Relaxed structures from a DFT study of interstitial H in amorphous InGaZnO4 (cooled at 270 K/ps)

They can include metastable forms and reference structures, such as a clean host or a free molecule. Learned potentials proposed many of the starting structures, and made any amorphous part.

A periodic cell (Ga24HIn24O96Zn24, charge +1), relaxed in r2SCAN:
169
Lattice="12.9558 0 0 0 12.9558 0 0 0 12.9558" pbc="T T T"
O 4.495 4.414 0.165
Ga 10.062 5.088 0.405
O 9.385 6.78 0.375
Zn 4.591 11.912 0.356
O 10.56 1.39 0.627
Zn 4.448 2.17 0.651
Zn 7.52 3.439 0.724
Ga 1.936 10.797 0.825
Ga 5.243 6.008 0.923
O 6.026 10.61 0.954
O 7.89 12.822 1.088
Zn 12.295 0.093 1.242
O 2.538 1.489 1.248
O 11.657 4.529 1.168
O 3.692 6.978 1.325
O 9.254 3.781 1.392
In 0.298 5.803 1.361
O 9.768 9.738 1.382
O 12.192 7.773 1.452
O 1.75 4.237 1.645
O 0.45 11.408 1.609
O 4.904 0.32 1.671
O 6.134 2.604 1.813
Zn 9.877 7.855 1.823
Ga 10.854 2.834 1.854
In 11.777 10.208 2.004
O 3.274 10.348 1.994
Zn 9.069 11.503 2.037
O 12.543 1.861 2.098
Ga 1.269 2.499 2.131
Ga 6.607 0.781 2.173
O 6.167 5.439 2.41
O 10.867 12.118 2.436
Zn 3.79 8.444 2.528
Ga 6.129 10.318 2.808
Zn 3.374 0.662 2.949
O 5.722 8.551 2.893
Ga 5.781 3.796 3.245
O 7.83 10.772 3.318
O 0.82 6.179 3.353
O 10.248 7.134 3.495
O 10.334 2.397 3.597
Zn 2.254 4.944 3.601
Zn 6.472 6.974 3.612
Zn 10.848 0.551 3.712
O 4.05 4.094 3.797
In 12.273 7.464 3.829
O 12.445 9.519 3.832
Ga 3.232 10.828 3.826
O 7.244 0.614 3.871
O 1.729 2.202 3.917
O 5.029 11.345 3.912
O 2.268 12.341 4.062
H 4.347 5.981 4.202
O 4.503 1.534 4.341
O 3.103 9.053 4.323
O 7.176 3.437 4.415
O 4.8 6.543 4.859
Ga 8.096 1.845 4.997
Ga 3.21 2.747 5.001
O 7.651 6.636 4.997
Ga 8.378 11.243 4.975
O 9.457 12.796 5.137
Zn 11.184 3.055 5.189
In 9.386 7.695 5.319
In 5.549 12.93 5.273
In 1.151 0.567 5.392
O 12.015 0.89 5.416
O 9.408 9.814 5.517
O 2.361 4.475 5.596
Ga 4.082 8.194 5.602
In 8.189 4.729 5.675
Zn 12.346 9.679 5.708
O 11.559 7.737 5.887
O 9.365 2.815 6.053
O 12.189 4.309 6.199
O 7.073 11.573 6.237
O 2.526 1.713 6.428
O 9.801 5.823 6.45
O 5.407 9.199 6.361
Ga 10.823 12.81 6.407
O 6.9 1.39 6.459
Zn 3.944 5.485 6.458
O 3.079 7.183 6.727
Ga 0.986 4.521 6.847
O 11.446 11.145 6.816
O 4.282 12.298 6.821
Ga 11.592 6.111 6.91
O 0.859 9.534 6.955
O 0.404 6.209 7.459
O 8.462 8.144 7.464
Ga 6.631 8.392 7.537
O 0.957 12.617 7.505
O 7.396 4.585 7.569
In 9.781 9.867 7.577
O 4.809 4.325 7.661
In 7.76 12.78 7.742
O 9.831 0.54 7.861
Zn 10.303 2.5 7.913
In 1.595 7.904 7.914
In 4.76 10.651 7.934
In 6.246 2.676 7.994
In 3.012 0.515 8.107
O 5.569 7.014 8.094
Zn 8.83 6.144 8.216
O 1.751 3.744 8.297
In 0.019 10.719 8.401
O 12.143 2.173 8.647
Ga 0.054 0.603 8.848
O 10.743 6.42 8.819
O 3.348 9.34 8.801
O 11.352 9.313 8.781
O 4.372 1.955 8.923
Ga 6.233 5.412 8.859
O 6.347 9.631 8.922
O 8.793 11.176 8.928
O 9.666 3.817 9.111
O 7.027 0.949 9.269
In 3.563 3.94 9.309
O 3.984 12.044 9.538
O 11.921 12.242 9.624
In 4.25 7.621 9.69
O 1.603 1.049 9.816
O 7.672 6.294 9.754
O 2.14 7.1 9.757
O 6.46 3.631 9.892
Ga 10.965 7.948 9.897
In 9.908 12.702 9.948
In 0.702 3.087 9.993
Ga 10.862 4.919 9.966
Zn 7.882 9.734 10.064
O 12.623 4.837 10.229
O 4.748 5.605 10.161
O 0.979 10.501 10.231
In 5.247 0.696 10.459
Ga 0.979 6.052 10.716
In 2.989 10.483 10.664
In 8.401 3.33 10.773
O 9.403 8.4 10.79
O 2.244 4.439 10.892
O 12.413 7.383 10.857
O 10.075 1.548 10.978
Zn 12.658 11.387 11.386
Zn 5.58 4.425 11.508
O 9.914 4.824 11.526
O 4.195 8.827 11.507
In 8.031 6.685 11.74
O 3.951 1.713 11.798
O 9.05 12.098 11.848
O 5.831 12.224 11.798
Zn 11.79 1.705 11.994
O 0.531 2.588 12.022
O 7.609 9.82 11.978
In 1.948 0.938 12.086
O 7.34 4.716 12.246
O 12.932 0.046 12.328
O 7.674 2.013 12.255
Zn 9.673 9.702 12.337
O 11.61 10.119 12.416
In 12.832 8.44 12.516
O 2.815 11.824 12.454
Ga 9.069 0.895 12.624
O 1.365 6.42 12.568
Ga 7.31 11.57 12.599
Zn 2.949 7.785 12.701
Zn 5.869 9.03 12.704
Zn 2.561 4.453 12.785
O 6.216 7.161 12.786
O 1.718 9.278 12.77

A periodic cell (Ga24HIn24O96Zn24, charge +1), relaxed in HSE06:
169
Lattice="12.9558 0 0 0 12.9558 0 0 0 12.9558" pbc="T T T"
O 4.486 4.433 0.167
Ga 10.061 5.09 0.405
O 9.374 6.774 0.389
Zn 4.581 11.934 0.357
O 10.57 1.379 0.613
Zn 4.442 2.154 0.647
Zn 7.538 3.436 0.714
Ga 1.917 10.754 0.811
Ga 5.246 6.027 0.907
O 6.011 10.626 0.957
O 7.886 12.84 1.083
Zn 12.271 0.078 1.22
O 2.542 1.475 1.232
O 11.662 4.544 1.157
O 3.715 7.011 1.314
O 9.275 3.769 1.379
In 0.297 5.809 1.354
O 9.913 9.798 1.361
O 12.189 7.77 1.452
O 0.352 11.308 1.483
O 4.914 0.334 1.677
O 1.737 4.228 1.659
O 6.144 2.616 1.813
Ga 10.885 2.835 1.827
Zn 9.982 7.876 1.765
O 12.562 1.848 2.049
O 3.226 10.331 2.009
Zn 9.091 11.542 2.02
Ga 1.278 2.483 2.11
Ga 6.613 0.796 2.18
In 11.772 10.247 2.272
O 6.144 5.458 2.404
Zn 3.812 8.451 2.544
O 10.881 12.15 2.501
Ga 6.146 10.331 2.805
O 5.744 8.57 2.903
Zn 3.364 0.649 2.951
Ga 5.776 3.819 3.232
O 0.808 6.169 3.342
O 7.854 10.784 3.303
O 10.276 7.237 3.498
O 10.405 2.452 3.58
Zn 2.234 4.904 3.587
Zn 6.483 6.979 3.608
Zn 10.843 0.603 3.765
O 4.056 4.08 3.827
Ga 3.233 10.814 3.834
O 7.253 0.643 3.877
O 1.742 2.168 3.894
In 12.289 7.424 3.878
O 12.581 9.465 3.933
O 5.028 11.344 3.902
O 2.24 12.31 4.049
H 4.353 6.01 4.189
O 4.495 1.496 4.35
O 3.127 9.048 4.347
O 7.145 3.485 4.431
O 4.799 6.547 4.861
Ga 8.013 1.899 5.02
Ga 3.206 2.718 4.986
O 7.679 6.627 4.977
Ga 8.398 11.23 4.971
O 9.495 12.746 5.14
Zn 11.142 3.13 5.189
In 9.389 7.689 5.324
In 5.548 12.91 5.276
In 1.157 0.542 5.39
O 12.037 0.846 5.438
O 9.398 9.791 5.541
O 2.323 4.453 5.576
Ga 4.088 8.184 5.629
In 8.165 4.746 5.722
Zn 12.371 9.615 5.803
O 11.555 7.714 5.907
O 9.332 2.825 6.033
O 12.161 4.343 6.22
O 7.091 11.594 6.217
O 2.524 1.694 6.411
Zn 3.908 5.442 6.412
O 5.4 9.197 6.386
Ga 10.838 12.774 6.415
O 6.864 1.393 6.465
O 9.78 5.844 6.489
Ga 0.965 4.526 6.842
O 3.11 7.163 6.763
O 11.454 11.111 6.838
O 4.284 12.284 6.821
Ga 11.577 6.121 6.968
O 0.895 9.51 7.02
O 0.408 6.214 7.457
O 8.449 8.158 7.489
O 0.979 12.6 7.488
O 7.357 4.536 7.58
Ga 6.627 8.43 7.57
In 9.793 9.848 7.594
O 4.79 4.341 7.664
In 7.767 12.781 7.731
O 9.829 0.529 7.848
Zn 10.306 2.478 7.949
In 1.617 7.87 7.937
In 4.743 10.651 7.943
In 6.209 2.666 8.003
In 3.012 0.508 8.091
O 5.613 7.052 8.182
O 1.744 3.743 8.274
Zn 8.838 6.223 8.251
In 0.028 10.706 8.423
O 12.167 2.17 8.618
Ga 0.079 0.607 8.809
O 3.379 9.323 8.823
O 11.366 9.274 8.774
O 4.343 1.957 8.912
Ga 6.221 5.397 8.86
O 10.757 6.441 8.853
O 6.37 9.711 8.905
O 8.82 11.18 8.915
O 9.68 3.806 9.135
O 6.966 0.92 9.227
In 3.546 3.941 9.289
O 3.978 12.042 9.529
O 11.941 12.253 9.57
In 4.229 7.603 9.722
O 1.61 1.051 9.79
O 7.699 6.165 9.788
O 2.115 7.111 9.796
O 6.415 3.607 9.901
In 9.941 12.674 9.933
In 0.708 3.086 9.97
Ga 10.863 4.93 9.98
Ga 10.969 7.98 9.969
Zn 7.883 9.765 10.071
O 12.624 4.824 10.214
O 4.729 5.597 10.154
O 1.028 10.546 10.214
In 5.223 0.686 10.434
Ga 0.955 6.046 10.744
In 3.01 10.486 10.657
In 8.358 3.431 10.755
O 9.331 8.359 10.764
O 10.135 1.501 10.947
O 2.244 4.42 10.864
O 12.374 7.332 10.954
Zn 12.668 11.411 11.341
Zn 5.562 4.44 11.51
O 9.912 4.833 11.532
O 4.178 8.831 11.517
In 8.032 6.698 11.747
O 3.95 1.678 11.795
O 9.024 12.125 11.827
O 5.815 12.25 11.799
Zn 11.817 1.683 11.974
O 0.548 2.57 11.985
O 7.61 9.867 11.992
O 11.497 10.033 11.96
In 1.953 0.935 12.066
O 7.729 2.057 12.213
O 0.003 0.035 12.32
O 7.32 4.739 12.261
Zn 9.631 9.765 12.304
In 12.733 8.521 12.544
O 2.806 11.792 12.465
Ga 9.105 0.926 12.557
O 1.408 6.334 12.586
Ga 7.294 11.618 12.599
Zn 2.905 7.774 12.7
Zn 5.862 9.049 12.705
Zn 2.557 4.49 12.773
O 6.225 7.181 12.774
O 1.658 9.238 12.774

A periodic cell (Ga24HIn24O96Zn24, charge +1), relaxed in r2SCAN:
169
Lattice="12.9558 0 0 0 12.9558 0 0 0 12.9558" pbc="T T T"
O 4.509 4.39 0.141
O 9.372 6.869 0.387
Zn 4.593 11.929 0.355
Ga 10.145 5.21 0.456
O 10.573 1.455 0.633
Zn 4.441 2.204 0.649
Zn 7.561 3.466 0.741
Ga 1.938 10.799 0.809
Ga 5.228 5.998 0.901
O 6.035 10.631 0.942
O 7.885 12.851 1.09
Zn 12.339 0.137 1.236
O 2.504 1.513 1.21
O 11.713 4.653 1.282
O 3.703 7.002 1.276
O 9.301 3.865 1.373
O 9.708 9.789 1.366
O 1.777 4.244 1.5
In 0.477 5.849 1.517
O 12.286 7.774 1.5
O 0.468 11.43 1.609
O 4.867 0.356 1.676
O 6.152 2.62 1.854
Ga 10.887 2.913 1.859
Zn 9.528 7.965 1.895
In 11.763 10.23 1.922
O 3.288 10.329 1.952
Zn 9.077 11.564 2.032
O 12.568 1.907 2.113
Ga 1.287 2.601 2.117
Ga 6.591 0.774 2.16
O 6.167 5.441 2.395
O 10.881 12.159 2.402
Zn 3.833 8.374 2.577
O 5.785 8.529 2.833
Ga 6.151 10.295 2.783
Zn 3.217 0.612 2.866
Ga 6.009 3.854 3.294
O 7.836 10.811 3.31
O 0.796 6.379 3.538
O 10.039 7.178 3.487
O 10.375 2.427 3.6
Zn 10.967 0.604 3.657
Zn 6.243 6.911 3.731
In 12.074 7.538 3.748
O 1.829 2.121 3.847
O 12.279 9.589 3.811
Ga 3.223 10.797 3.776
O 7.142 0.613 3.89
O 5.032 11.273 3.904
O 2.239 12.289 4.049
H 5.018 1.933 4.242
O 7.494 3.372 4.289
O 3.095 9.054 4.307
O 4.368 1.245 4.432
O 4.625 3.779 4.503
O 4.464 6.634 4.641
Zn 2.265 6.326 4.718
Ga 8.211 1.735 5.01
Ga 3.056 2.858 5.046
Ga 8.427 11.25 4.955
O 7.494 6.559 5.089
O 9.422 12.882 5.109
Zn 11.206 3.083 5.196
In 5.623 12.73 5.317
In 1.161 0.508 5.399
O 12.036 0.88 5.394
In 9.24 7.679 5.353
O 9.41 9.809 5.497
O 2.327 4.534 5.609
Ga 4.1 8.201 5.618
In 8.244 4.66 5.689
Zn 12.27 9.678 5.691
O 11.462 7.751 5.854
Zn 4.419 5.232 5.991
O 9.441 2.759 6.114
O 12.177 4.342 6.213
O 7.154 11.513 6.274
O 6.919 1.364 6.444
O 2.478 1.728 6.422
O 5.373 9.237 6.402
Ga 10.802 12.863 6.397
O 9.771 5.829 6.452
O 2.819 7.184 6.453
O 11.388 11.186 6.801
Ga 0.966 4.564 6.877
Ga 11.568 6.148 6.886
O 0.784 9.539 6.936
O 4.303 12.292 6.866
O 8.421 8.166 7.449
O 0.366 6.247 7.467
O 0.951 12.618 7.505
O 4.839 4.338 7.608
O 7.412 4.556 7.565
Ga 6.592 8.381 7.555
In 9.738 9.893 7.563
In 7.758 12.783 7.775
O 9.819 0.537 7.879
In 1.595 7.937 7.903
Zn 10.307 2.516 7.954
In 6.237 2.657 7.987
O 5.493 7.001 8.029
In 4.723 10.645 8.006
In 3.001 0.534 8.112
Zn 8.818 6.11 8.231
O 1.719 3.716 8.279
In 12.929 10.732 8.38
O 12.135 2.165 8.66
Ga 6.211 5.41 8.816
O 10.719 6.442 8.808
O 3.305 9.306 8.786
O 11.302 9.351 8.771
Ga 0.048 0.598 8.862
O 4.346 1.984 8.911
O 6.297 9.577 8.975
O 8.76 11.175 8.952
O 9.674 3.85 9.155
In 3.536 4.009 9.217
O 6.982 0.946 9.273
O 3.947 12.035 9.563
O 11.908 12.242 9.635
O 7.616 6.343 9.721
O 2.16 7.066 9.71
In 4.26 7.618 9.708
O 1.6 1.048 9.81
O 6.475 3.631 9.875
Ga 10.957 7.97 9.876
In 0.691 3.096 9.988
Ga 10.866 4.973 9.995
In 9.903 12.698 9.965
O 4.749 5.593 10.135
Zn 7.867 9.711 10.07
O 12.625 4.856 10.226
O 0.95 10.515 10.196
In 5.211 0.709 10.461
Ga 0.982 6.073 10.712
In 2.937 10.464 10.691
In 8.406 3.352 10.796
O 2.239 4.46 10.849
O 12.425 7.426 10.805
O 9.394 8.398 10.779
O 10.062 1.562 10.975
Zn 12.649 11.353 11.401
Zn 5.576 4.395 11.479
O 4.205 8.842 11.491
O 9.922 4.941 11.562
In 8.04 6.662 11.725
O 3.939 1.731 11.797
O 5.84 12.261 11.808
O 9.061 12.121 11.87
Zn 11.78 1.708 11.98
O 0.518 2.582 11.999
O 7.611 9.831 11.979
In 1.937 0.938 12.075
O 7.335 4.712 12.231
O 12.912 0.038 12.312
O 7.685 2.038 12.284
Zn 9.673 9.658 12.336
O 2.815 11.848 12.45
In 12.854 8.368 12.537
O 11.628 10.076 12.474
Ga 9.083 0.922 12.641
O 1.335 6.503 12.556
Ga 7.317 11.582 12.589
Zn 2.56 4.384 12.714
Zn 2.946 7.818 12.688
Zn 5.88 9.023 12.714
O 1.718 9.331 12.677
O 6.216 7.15 12.765

A periodic cell (Ga24HIn24O96Zn24, charge +1), relaxed in HSE06:
169
Lattice="12.9558 0 0 0 12.9558 0 0 0 12.9558" pbc="T T T"
O 4.505 4.402 0.139
Ga 10.144 5.197 0.449
O 9.365 6.85 0.385
Zn 4.593 11.94 0.359
O 10.585 1.451 0.619
Zn 4.44 2.188 0.646
Zn 7.578 3.456 0.736
Ga 1.937 10.791 0.807
Ga 5.226 6.002 0.906
O 6.031 10.632 0.947
O 7.88 12.856 1.087
Zn 12.356 0.135 1.239
O 2.512 1.512 1.202
O 11.713 4.647 1.266
O 3.719 7.024 1.271
O 9.313 3.857 1.372
O 9.726 9.795 1.372
O 1.764 4.246 1.488
In 0.463 5.836 1.515
O 12.28 7.739 1.492
O 0.468 11.416 1.608
O 4.873 0.364 1.687
Ga 10.903 2.906 1.843
O 6.167 2.62 1.856
Zn 9.542 7.96 1.877
In 11.759 10.251 1.938
O 3.283 10.339 1.958
Zn 9.079 11.574 2.031
O 12.585 1.912 2.083
Ga 1.298 2.6 2.102
Ga 6.596 0.777 2.171
O 6.145 5.437 2.405
O 10.885 12.169 2.404
Zn 3.853 8.398 2.571
Ga 6.157 10.306 2.787
Zn 3.217 0.622 2.879
O 5.796 8.544 2.861
Ga 6.008 3.847 3.295
O 7.838 10.83 3.316
O 0.785 6.383 3.526
O 10.048 7.205 3.486
O 10.41 2.439 3.585
Zn 10.956 0.606 3.675
Zn 6.241 6.907 3.738
In 12.074 7.541 3.734
O 1.835 2.113 3.831
O 12.279 9.581 3.805
Ga 3.229 10.8 3.779
O 7.141 0.63 3.904
O 5.035 11.279 3.909
O 2.238 12.282 4.059
H 4.989 1.957 4.29
O 7.482 3.392 4.316
O 3.104 9.06 4.309
O 4.372 1.234 4.447
O 4.615 3.75 4.497
Zn 2.259 6.324 4.708
O 4.466 6.628 4.657
Ga 8.184 1.754 5.035
Ga 3.032 2.851 5.042
Ga 8.426 11.252 4.963
O 7.519 6.559 5.075
O 9.43 12.872 5.112
Zn 11.193 3.11 5.185
In 9.247 7.679 5.347
In 5.621 12.732 5.323
In 1.162 0.483 5.406
O 12.049 0.836 5.395
O 9.381 9.8 5.522
O 2.319 4.531 5.603
Ga 4.095 8.197 5.616
In 8.238 4.673 5.711
Zn 12.273 9.667 5.692
O 11.462 7.745 5.839
Zn 4.407 5.201 5.978
O 9.44 2.764 6.109
O 12.177 4.359 6.202
O 7.157 11.544 6.273
O 2.461 1.716 6.413
O 2.806 7.191 6.443
O 5.356 9.228 6.416
Ga 10.804 12.842 6.396
O 6.915 1.38 6.464
O 9.769 5.841 6.455
O 11.383 11.167 6.808
Ga 0.958 4.574 6.872
Ga 11.565 6.152 6.878
O 4.31 12.293 6.875
O 0.773 9.528 6.956
O 0.358 6.251 7.461
O 8.409 8.168 7.46
O 0.96 12.601 7.503
O 4.841 4.344 7.615
O 7.406 4.571 7.574
Ga 6.584 8.406 7.574
In 9.739 9.882 7.572
In 7.761 12.792 7.778
O 9.821 0.525 7.874
In 1.592 7.927 7.893
Zn 10.312 2.499 7.967
In 6.226 2.662 8.003
In 4.709 10.643 8.004
In 3.004 0.536 8.102
O 5.505 7.027 8.082
Zn 8.808 6.163 8.232
O 1.719 3.728 8.268
In 12.924 10.72 8.387
O 12.154 2.149 8.649
Ga 6.212 5.415 8.829
O 10.711 6.442 8.821
O 3.313 9.301 8.789
O 11.295 9.341 8.776
Ga 0.066 0.587 8.856
O 4.333 1.99 8.907
O 6.317 9.642 8.949
O 8.779 11.185 8.942
O 9.682 3.822 9.177
In 3.53 4.008 9.205
O 6.936 0.929 9.252
O 3.938 12.03 9.557
O 11.925 12.234 9.627
O 7.623 6.323 9.749
O 2.135 7.072 9.702
In 4.225 7.602 9.713
O 1.613 1.05 9.791
O 6.475 3.635 9.874
Ga 10.95 7.969 9.892
In 0.693 3.098 9.966
Ga 10.862 4.969 9.994
In 9.927 12.676 9.957
O 4.732 5.586 10.127
Zn 7.866 9.744 10.076
O 12.621 4.85 10.213
O 0.963 10.511 10.188
In 5.189 0.688 10.446
Ga 0.969 6.068 10.711
In 2.941 10.464 10.679
In 8.396 3.387 10.795
O 2.235 4.462 10.83
O 12.405 7.415 10.833
O 9.392 8.412 10.789
O 10.096 1.518 10.958
Zn 12.671 11.341 11.406
Zn 5.576 4.416 11.479
O 4.188 8.836 11.478
O 9.924 4.931 11.561
In 8.033 6.662 11.74
O 3.941 1.702 11.793
O 5.837 12.278 11.813
O 9.057 12.118 11.862
Zn 11.801 1.68 11.973
O 0.533 2.562 11.957
O 7.601 9.852 11.981
In 1.946 0.937 12.062
O 7.333 4.716 12.236
O 12.947 0.025 12.316
O 7.733 2.054 12.264
Zn 9.676 9.684 12.336
O 2.816 11.828 12.445
O 11.638 10.071 12.476
Ga 9.111 0.922 12.608
O 1.335 6.484 12.554
In 12.839 8.36 12.552
Ga 7.31 11.6 12.593
Zn 2.561 4.412 12.703
Zn 2.927 7.817 12.69
Zn 5.878 9.029 12.701
O 1.693 9.317 12.699
O 6.222 7.154 12.773

A periodic cell (Ga24HIn24O96Zn24, charge +1), relaxed in r2SCAN:
169
Lattice="12.9558 0 0 0 12.9558 0 0 0 12.9558" pbc="T T T"
O 4.494 4.44 0.113
Ga 10.118 5.147 0.436
O 9.408 6.829 0.381
Zn 4.582 11.899 0.377
O 10.588 1.423 0.642
Zn 4.456 2.173 0.672
Zn 7.506 3.483 0.827
Ga 5.169 6.079 0.811
Ga 1.931 10.826 0.814
O 6.034 10.617 0.951
O 7.928 12.79 1.08
Zn 12.322 0.134 1.243
O 2.538 1.511 1.245
O 11.699 4.602 1.239
O 3.644 7.049 1.273
O 9.284 3.83 1.394
In 0.431 5.813 1.436
O 9.784 9.738 1.394
O 1.778 4.229 1.5
O 12.228 7.78 1.5
O 0.469 11.454 1.63
O 4.879 0.3 1.712
O 6.14 2.538 1.871
Ga 10.883 2.886 1.866
Zn 9.906 7.863 1.859
In 11.805 10.225 1.989
O 3.272 10.372 1.979
Zn 9.101 11.486 2.047
Ga 6.629 0.684 2.124
O 12.569 1.901 2.119
Ga 1.296 2.582 2.134
O 5.934 5.524 2.415
O 10.884 12.136 2.45
Zn 3.743 8.439 2.576
Ga 6.116 10.314 2.806
Zn 3.313 0.69 2.949
H 5.162 5.098 2.853
O 5.671 8.573 2.92
O 7.816 10.803 3.31
O 1.021 6.32 3.389
O 10.287 7.099 3.507
O 10.361 2.428 3.611
Ga 5.644 2.999 3.646
Zn 10.954 0.603 3.679
O 4.128 4.04 3.796
Zn 6.186 6.968 3.803
In 12.326 7.48 3.83
O 12.435 9.543 3.83
Ga 3.223 10.853 3.81
O 7.182 0.614 3.869
O 1.773 2.142 3.889
Zn 2.76 5.648 3.949
O 5.025 11.351 3.918
O 2.303 12.378 4.093
O 3 9.12 4.346
O 4.571 1.605 4.38
O 7.258 3.286 4.46
O 4.388 6.638 4.694
Ga 3.093 2.88 5.002
O 7.577 6.589 4.985
Ga 8.385 11.252 4.962
Ga 8.23 1.711 5.054
O 9.411 12.881 5.132
Zn 11.203 3.115 5.199
In 9.34 7.673 5.278
In 5.583 12.886 5.286
In 1.156 0.572 5.412
O 12.021 0.901 5.412
O 9.418 9.817 5.467
O 2.405 4.571 5.637
Ga 3.979 8.237 5.62
In 8.184 4.688 5.657
Zn 12.317 9.697 5.7
O 11.537 7.76 5.877
O 9.429 2.803 6.097
O 12.217 4.385 6.17
O 7.101 11.54 6.252
O 2.549 1.744 6.401
Zn 4.107 5.607 6.433
O 9.78 5.825 6.417
O 5.349 9.23 6.359
Ga 10.802 12.862 6.409
O 6.937 1.347 6.484
Ga 1.002 4.622 6.848
O 11.409 11.186 6.791
O 4.305 12.34 6.835
Ga 11.574 6.147 6.898
O 3.103 7.23 6.878
O 0.835 9.568 6.947
O 8.439 8.158 7.406
O 0.379 6.27 7.488
Ga 6.607 8.418 7.494
In 9.76 9.874 7.536
O 0.961 12.65 7.498
O 4.844 4.335 7.621
O 7.423 4.569 7.567
In 7.736 12.743 7.792
O 9.808 0.546 7.875
Zn 10.29 2.516 7.946
In 4.743 10.672 7.946
In 6.272 2.669 8.006
In 1.557 7.963 7.964
In 3.021 0.56 8.107
O 5.599 7.002 8.051
Zn 8.817 6.153 8.188
O 1.737 3.759 8.265
In 12.941 10.757 8.381
O 12.137 2.184 8.645
O 11.329 9.336 8.745
O 10.719 6.438 8.796
O 3.334 9.379 8.812
Ga 0.059 0.623 8.857
O 4.376 1.995 8.928
Ga 6.26 5.413 8.857
O 6.345 9.633 8.906
O 8.798 11.167 8.932
O 9.662 3.826 9.156
In 3.556 3.992 9.245
O 7.007 0.941 9.296
O 3.979 12.073 9.543
In 4.243 7.632 9.636
O 11.919 12.266 9.625
O 1.613 1.078 9.804
O 7.685 6.306 9.752
O 2.131 7.153 9.795
O 6.498 3.638 9.901
Ga 10.95 7.975 9.868
In 0.695 3.119 9.966
Ga 10.849 4.958 9.975
In 9.909 12.714 9.953
O 4.76 5.616 10.126
Zn 7.885 9.711 10.051
O 12.61 4.862 10.229
O 0.969 10.543 10.194
In 5.225 0.714 10.473
Ga 0.959 6.085 10.719
In 2.968 10.5 10.667
In 8.418 3.35 10.839
O 2.235 4.482 10.843
O 12.395 7.425 10.819
O 9.397 8.413 10.779
O 10.076 1.568 10.99
Zn 12.66 11.373 11.395
Zn 5.591 4.408 11.486
O 4.199 8.847 11.475
O 9.918 4.884 11.552
In 8.052 6.674 11.747
O 3.948 1.753 11.812
O 9.061 12.126 11.841
O 5.833 12.271 11.835
Zn 11.799 1.719 11.986
O 0.539 2.599 11.99
O 7.616 9.836 11.966
In 1.948 0.952 12.084
O 12.931 0.052 12.32
O 7.696 2.046 12.336
O 7.329 4.727 12.296
Zn 9.681 9.674 12.351
O 11.625 10.104 12.443
O 2.818 11.857 12.445
In 12.831 8.395 12.536
Ga 9.095 0.915 12.64
O 1.298 6.52 12.554
Zn 2.91 7.838 12.643
Ga 7.325 11.579 12.576
Zn 2.556 4.331 12.704
Zn 5.858 9.06 12.672
O 1.692 9.349 12.709
O 6.226 7.195 12.75
